Relaxed surfaces of Y3Fe4GaO12 (I-42d)

Miller indices refer to the conventional cell with roughly a = 12.5 Å, c = 12.5 Å. A slab's termination, or an adsorbate's site, needn't be the most stable one. Unless it was free, the lattice is the bulk crystal's, which may come from another functional.

A (100) slab (32 Fe, 8 Ga, 96 O and 24 Y atoms, net moment 2 μB), relaxed in r2SCAN+U with the first 62 atoms held:
160
Lattice="12.3713 0 0 0 12.3878 0 0 0 27.6889" pbc="T T F"
O 3.794 0.332 11.95
O 2.392 2.765 11.95
O 8.575 6.513 11.966
O 9.982 8.971 11.966
Fe 0 0 12.293
Y 6.186 0.003 12.293
Y 0 3.094 12.293
Fe 6.186 3.097 12.293
Fe 3.103 4.652 12.285
Fe 9.268 4.652 12.3
Fe 0 6.194 12.293
Y 6.186 6.191 12.293
Y 0 9.293 12.293
Fe 6.186 9.291 12.293
Fe 3.082 10.833 12.285
Fe 9.289 10.833 12.3
O 8.577 0.332 12.636
O 9.98 2.765 12.636
O 3.797 6.513 12.619
O 2.389 8.971 12.619
O 7.412 4.315 12.997
O 1.235 4.973 12.992
O 4.951 10.512 12.992
O 11.145 11.17 12.997
O 0.705 1.218 13.52
O 5.481 1.879 13.52
O 11.673 7.415 13.528
O 6.884 8.07 13.528
Y 3.093 1.548 13.837
Ga 9.278 1.548 13.834
Fe 3.093 7.742 13.836
Y 9.278 7.742 13.853
O 3.445 3.94 14.172
O 9.613 5.352 14.158
O 8.944 10.133 14.158
O 2.74 11.545 14.172
O 12.045 3.417 14.682
O 5.843 5.862 14.685
O 0.343 9.623 14.685
O 6.512 12.068 14.682
O 10.492 0.843 15.033
O 8.065 2.254 15.033
O 1.865 7.036 15.051
O 4.321 8.449 15.051
Fe 6.178 1.542 15.375
Fe 0.007 1.555 15.375
Y 1.56 4.645 15.386
Ga 4.644 4.645 15.386
Y 7.73 4.645 15.386
Fe 10.828 4.645 15.386
Fe 0.007 7.736 15.396
Fe 6.178 7.749 15.396
Ga 1.541 10.839 15.386
Y 4.625 10.839 15.386
Fe 7.729 10.839 15.386
Y 10.827 10.839 15.386
O 4.321 0.842 15.72
O 1.865 2.255 15.72
O 8.065 7.036 15.738
O 10.492 8.448 15.738
O 5.843 3.429 16.087
O 0.343 12.056 16.087
Y 9.32 7.727 7.876
Fe 8.689 2.21 7.96
O 2.91 4.22 7.958
O 9.034 5.515 8.006
O 9.56 9.935 8.049
O 3.414 11.432 8.181
O 6.992 3.209 8.371
O 0.216 5.959 8.594
O 12.009 12.074 8.574
O 7.921 0.633 8.707
O 10.434 2.363 8.729
O 5.916 9.568 8.665
O 4.395 6.919 8.918
O 1.765 8.631 8.944
Fe 1.56 4.686 9.022
Ga 7.809 4.706 9.149
Ga 10.779 10.834 9.132
Fe 4.609 10.743 9.151
Fe 12.304 1.493 9.311
Y 4.521 4.614 9.255
Y 10.861 4.685 9.3
Fe 5.998 7.698 9.332
Fe 0.18 7.766 9.331
Y 7.742 10.81 9.27
Y 1.506 10.922 9.319
Fe 6.208 1.529 9.358
O 7.969 8.191 9.439
O 10.559 7.245 9.508
O 1.718 0.847 9.706
O 4.503 2.291 9.677
O 0.311 3.388 9.77
O 5.791 12.045 9.845
O 6.544 5.78 9.869
O 11.951 9.656 9.946
O 8.949 3.978 10.433
O 3.499 10.12 10.429
O 9.604 11.555 10.404
O 2.698 5.321 10.452
Y 3.069 7.694 10.536
Ga 3.102 1.566 10.647
Y 9.303 1.53 10.725
Fe 9.257 7.756 10.777
O 11.584 1.229 11.102
O 6.968 1.854 11.097
O 0.735 7.414 11.124
O 5.466 8.057 11.121
O 7.426 10.485 11.549
O 4.966 4.326 11.634
O 11.142 4.986 11.57
O 1.23 11.156 11.624
O 12.067 5.873 16.063
O 6.481 9.629 16.051
O 8.936 11.627 16.544
O 9.608 3.918 16.563
O 3.437 5.4 16.561
O 2.755 10.08 16.551
Fe 3.08 1.532 16.902
Y 3.162 7.719 16.899
Ga 9.283 7.739 17.02
Y 9.271 1.564 17.144
O 11.729 1.921 17.243
O 5.405 7.45 17.246
O 6.77 1.16 17.264
O 0.736 8.084 17.272
O 1.22 4.317 17.791
O 7.388 5.114 17.818
O 11.122 10.406 17.785
O 8.608 9.119 17.991
O 4.893 11.025 17.99
O 10.04 6.457 18.069
O 2.617 0.236 18.198
O 3.535 2.823 18.191
Fe 9.274 4.589 18.348
Fe 3.155 4.733 18.343
Fe 3.001 10.709 18.341
Fe 9.218 10.97 18.337
Y 12.28 0.032 18.4
Y 6.256 3.107 18.398
Y 12.217 6.114 18.361
Y 6.458 9.253 18.443
Fe 12.367 9.297 18.524
Fe 0.026 3.067 18.59
Fe 6.088 6.261 18.629
Fe 6.111 12.386 18.616
O 10.135 0.215 18.737
O 8.416 2.909 18.725
O 2.316 6.335 18.981
O 3.37 8.913 19.045
O 11.113 4.301 19.091
O 4.895 4.846 19.091
O 1.195 10.624 19.077
O 7.45 11.219 19.111
O 5.252 1.294 19.691
O 0.9 1.784 19.674
O 6.508 7.595 19.743
Ga 2.049 7.939 19.738
Y 3.087 1.541 19.825
O 0.263 7.957 19.933

A (101) slab (32 Fe, 8 Ga, 96 O and 24 Y atoms, net moment 2 μB), relaxed in r2SCAN+U with the first 92 atoms held:
160
Lattice="10.7186 0 0 3.5792 10.1034 0 0 0 33.5364" pbc="T T F"
O 8.958 4.828 11.937
O 11.497 3.927 12.025
O 12.489 6.524 11.953
O 9.92 7.43 12.038
Y 7.138 1.257 12.301
O 6.134 3.472 12.292
Fe 7.139 5.045 12.299
Ga 3.57 6.31 12.303
O 4.56 7.868 12.291
Y 14.287 10.096 12.301
O 9.335 1.951 12.776
O 12.088 9.404 12.759
O 3.598 2.942 13.023
O 7.129 8.393 13.033
Y 3.571 0.613 13.393
Fe 1.78 3.147 13.393
Y 10.71 5.677 13.393
Ga 8.93 8.197 13.393
O 1.365 1.365 13.764
O 9.346 9.96 13.753
O 6.737 5.623 14.028
O 3.963 5.729 14.01
O 7.12 2.102 14.496
Ga 8.919 2.515 14.484
Y 5.351 3.781 14.486
Y 5.351 7.568 14.486
Fe 12.499 8.832 14.488
O 3.598 9.254 14.495
O 9.323 7.008 14.749
O 9.318 4.284 14.834
O 12.097 4.352 14.762
O 12.096 7.046 14.85
O 4.575 1.721 15.319
O 6.137 9.628 15.319
Fe 0.883 0.615 15.57
Fe 6.246 0.614 15.592
Fe 2.656 5.677 15.581
Fe 8.015 5.673 15.579
O 9.903 1.725 15.831
O 11.494 9.624 15.847
O 3.956 4.308 16.308
O 6.738 7.045 16.318
O 6.732 4.357 16.404
O 3.959 7.016 16.413
O 1.739 2.084 16.665
Fe 3.56 2.516 16.676
Y 10.699 3.773 16.666
Y 10.711 7.569 16.674
Fe 7.139 8.832 16.678
O 8.957 9.255 16.671
O 12.091 5.619 17.133
O 9.316 5.727 17.128
O 6.715 1.367 17.401
O 3.976 9.964 17.406
Y 8.918 0.619 17.77
Fe 7.13 3.149 17.77
Y 5.339 5.684 17.77
Ga 3.56 8.202 17.77
O 8.949 2.946 18.14
O 12.479 8.398 18.134
O 3.971 1.95 18.412
O 6.725 9.401 18.408
Y 1.769 1.25 18.866
O 11.484 3.466 18.869
Fe 12.49 5.039 18.862
Fe 8.92 6.303 18.864
O 9.934 7.876 18.875
Y 8.93 10.097 18.874
O 6.124 3.928 19.137
O 4.544 7.43 19.128
O 3.59 4.82 19.223
O 7.098 6.528 19.233
O 7.547 0.06 19.709
O 10.289 1.198 19.694
Fe 9.815 3.136 19.949
Fe 4.456 3.158 19.961
Fe 6.242 8.211 19.959
Fe 11.606 8.192 19.971
O 9.33 5.081 20.221
O 12.074 6.249 20.221
O 5.33 1.466 20.707
O 5.378 9.873 20.691
O 2.761 2.371 20.791
O 7.917 8.972 20.779
O 8.121 2.81 21.045
O 13.274 8.517 21.045
Ga 7.131 1.252 21.056
Y 7.128 5.037 21.055
Y 3.559 6.302 21.054
Fe 14.279 10.09 21.053
O 4.93 4.346 21.513
O 5.756 6.996 21.53
O 7.778 1.849 7.907
O 4.096 10.076 8.618
O 7.505 5.038 8.784
O 3.341 6.646 8.842
Ga 7.245 3.209 8.958
Fe 3.818 8.336 9.144
Y 9.021 0.767 9.194
Y 5.392 5.626 9.363
O 5.509 7.913 9.383
O 5.442 3.368 9.469
O 11.075 6.837 9.712
O 10.289 4.219 9.758
Fe 1.642 1.164 9.885
O 2.639 2.717 10.027
Y 8.979 6.189 10.049
Y 12.392 5.067 10.132
O 8.052 8.45 10.095
Fe 8.955 9.981 10.112
O 13.259 8.904 10.343
O 10.772 9.869 10.373
O 8.158 2.436 10.497
O 10.665 1.544 10.612
O 3.906 5.03 11.003
O 6.709 6.316 11.047
Fe 4.369 3.05 11.06
Fe 11.568 8.097 11.082
Fe 9.827 3.206 11.215
Fe 6.344 8.245 11.162
O 2.167 0.033 11.326
O 4.922 1.122 11.398
O 10.689 3.325 21.806
O 10.746 7.991 21.794
Y 3.554 0.616 22.098
Ga 1.78 3.16 22.096
Fe 8.914 8.171 22.099
Y 10.71 5.661 22.192
O 2.19 4.904 22.459
O 8.499 6.407 22.463
O 7.515 0.797 22.834
O 10.311 0.416 22.868
Y 9.018 2.562 23.208
Ga 5.321 7.582 23.245
Y 12.39 8.776 23.214
Fe 5.366 3.748 23.254
O 7.194 4.177 23.368
O 3.52 7.166 23.353
O 2.211 2.007 23.459
O 8.465 9.337 23.471
O 5.729 9.369 23.529
O 4.948 1.946 23.555
O 9.655 4.663 24.121
O 11.774 6.677 24.121
Fe 6.122 0.45 24.341
Fe 0.956 0.78 24.331
Fe 2.681 5.488 24.289
Fe 8.006 5.834 24.273
O 4.275 4.448 24.541
O 6.4 6.901 24.533
O 10.359 2.055 24.928
O 11.032 9.28 24.917
Fe 10.473 7.502 25.25
Y 3.49 2.359 25.323
Fe 10.925 3.827 25.27
Y 7.174 8.955 25.321
O 1.983 4.208 25.582
O 8.7 7.119 25.571
O 2.171 0.605 25.778
O 4.921 0.62 25.797
